Relaxed crystal structures

IrSbTe (P213), relaxed in HSE06:
{"group": "P2_13", "cell": {"a": 6.407}, "sites": [["Ir", "4a", 0.0013, 0.0013, 0.0013], ["Sb", "4a", 0.6265, 0.6265, 0.6265], ["Te", "4a", 0.3751, 0.3751, 0.3751]]}

IrSbSe (P213), relaxed in HSE06:
{"group": "P2_13", "cell": {"a": 6.191}, "sites": [["Ir", "4a", 0.2556, 0.2556, 0.2556], ["Sb", "4a", 0.626, 0.626, 0.626], ["Se", "4a", 0.8698, 0.8698, 0.8698]]}

PtSnTe (P213), relaxed in HSE06:
{"group": "P2_13", "cell": {"a": 6.507}, "sites": [["Pt", "4a", 0.2519, 0.2519, 0.2519], ["Sn", "4a", 0.8761, 0.8761, 0.8761], ["Te", "4a", 0.623, 0.623, 0.623]]}

PdSnS (P213), relaxed in HSE06:
{"group": "P2_13", "cell": {"a": 6.139}, "sites": [["Pd", "4a", 0.0118, 0.0118, 0.0118], ["Sn", "4a", 0.3852, 0.3852, 0.3852], ["S", "4a", 0.6223, 0.6223, 0.6223]]}

IrPS (P213), relaxed in HSE06:
{"group": "P2_13", "cell": {"a": 5.638}, "sites": [["Ir", "4a", 0.2549, 0.2549, 0.2549], ["P", "4a", 0.8616, 0.8616, 0.8616], ["S", "4a", 0.6403, 0.6403, 0.6403]]}

PtSnS (P213), relaxed in HSE06:
{"group": "P2_13", "cell": {"a": 6.13}, "sites": [["Pt", "4a", 0.0118, 0.0118, 0.0118], ["Sn", "4a", 0.3807, 0.3807, 0.3807], ["S", "4a", 0.6188, 0.6188, 0.6188]]}
